Relaxed structures: In0.75Ga0.25As/In0.875Al0.125P on AlAs0.25Sb0.75(001)

Each layer is strained to the substrate's lattice, and an alloy is one quasirandom cell.

Bulk In0.875Al0.125P, strained in its (001) plane (In0.875Al0.125P), relaxed in r2SCAN+rVV10:
{"group": "C2", "cell": {"a": 12.08, "b": 12.08, "c": 11.17, "beta": 90.0}, "sites": [["Al", "4c", 0.1229, 0.6247, 0.3777], ["In", "4c", 0.1227, 0.6249, 0.8723], ["In", "4c", 0.1248, 0.3773, 0.1269], ["In", "4c", 0.1249, 0.8728, 0.6222], ["In", "4c", 0.125, 0.8729, 0.1285], ["In", "4c", 0.1251, 0.3771, 0.6224], ["In", "4c", 0.1273, 0.1248, 0.3777], ["In", "4c", 0.1274, 0.1252, 0.8723], ["P", "2a", 0, 0.251, 0], ["P", "2a", 0, 0.7502, 0], ["P", "2b", 0, 0.25, 0.5], ["P", "2b", 0, 0.7377, 0.5], ["P", "4c", 0.0004, 0.9996, 0.2531], ["P", "4c", 0.0063, 0.5061, 0.2581], ["P", "4c", 0.2431, 0.7445, 0.261], ["P", "4c", 0.2438, 0.5059, 0.4922], ["P", "4c", 0.2495, 0.4994, 0.997], ["P", "4c", 0.2499, 0.2502, 0.2501]]}

A superlattice of the two layers (3 Al, 24 As, 5 Ga, 40 In and 24 P atoms), relaxed in r2SCAN:
96
Lattice="8.5419 0 0 0 8.5419 0 0 0 34.5076" pbc="T T T"
In 0.013 0.001 0.7
In 4.261 0.001 0.714
Ga 4.263 4.272 0.729
In 0.013 4.271 0.758
As 6.291 4.271 2.144
As 6.401 -0.001 2.206
As 2.256 4.284 2.176
As 2.145 8.529 2.24
In 2.2 2.151 3.712
In 6.343 2.151 3.698
In 6.347 6.391 3.707
In 2.201 6.39 3.765
As 8.537 2.146 5.125
As 8.52 6.401 5.173
As 4.276 2.134 5.331
As 4.303 6.41 5.375
Ga 4.287 0.023 6.687
In 8.512 0.025 6.664
Ga 4.288 4.25 6.678
In 8.514 4.251 6.66
As 2.227 4.271 8.028
As 2.236 0.002 8.051
As 6.292 0.101 8.142
As 6.306 4.179 8.119
In 2.181 2.149 9.562
Ga 6.336 2.155 9.556
In 2.196 6.394 9.562
In 6.348 6.398 9.562
As 8.43 2.124 10.905
As 0 6.425 10.999
As 4.363 2.226 11.064
As 4.273 6.316 11.158
In 4.292 0.024 12.535
In 8.512 0.028 12.517
In 8.518 4.249 12.459
Ga 4.295 4.25 12.508
As 2.226 4.244 13.875
As 6.316 4.268 13.928
As 2.138 0.02 14.022
As 6.396 0.001 14.08
In 2.18 2.181 15.508
In 6.363 2.184 15.53
In 2.18 6.355 15.465
In 6.364 6.356 15.53
As 0.007 2.158 16.973
As 0.019 6.381 16.964
As 4.264 2.249 17.109
As 4.251 6.289 17.099
In 0.011 -0.001 18.464
In 0.011 4.269 18.509
Al 4.262 4.269 18.536
In 4.262 8.541 18.497
P 6.307 4.268 19.821
P 2.128 0.01 19.912
P 6.415 0 19.88
P 2.238 4.258 19.851
In 2.153 2.148 21.337
In 6.394 2.147 21.285
In 2.151 6.392 21.288
In 6.393 6.392 21.272
P 8.52 2.141 22.729
P 4.278 6.409 22.708
P 8.538 6.397 22.681
P 4.298 2.131 22.757
In 4.3 4.293 24.143
In 8.517 4.291 24.134
In 8.517 8.517 24.143
In 4.298 8.518 24.15
P 2.134 4.271 25.506
P 2.145 8.54 25.532
P 6.413 4.377 25.605
P 6.398 8.433 25.629
In 2.157 2.148 26.929
In 6.394 2.147 26.931
In 2.155 6.392 26.927
Al 6.396 6.391 26.929
P 8.438 6.419 28.208
P 0.003 2.119 28.305
P 4.382 6.306 28.279
P 4.277 2.232 28.375
Al 4.297 4.291 29.629
In 8.522 4.294 29.637
In 4.297 8.517 29.657
In 8.52 8.515 29.698
P 2.247 4.295 30.908
P 6.3 4.273 30.963
P 2.158 8.524 31.065
P 6.387 8.54 31.123
In 2.178 2.189 32.398
In 2.179 6.356 32.438
In 6.37 2.188 32.459
In 6.369 6.354 32.462
P 0.02 2.163 33.804
P 0.01 6.379 33.814
P 4.255 2.25 33.918
P 4.265 6.294 33.929
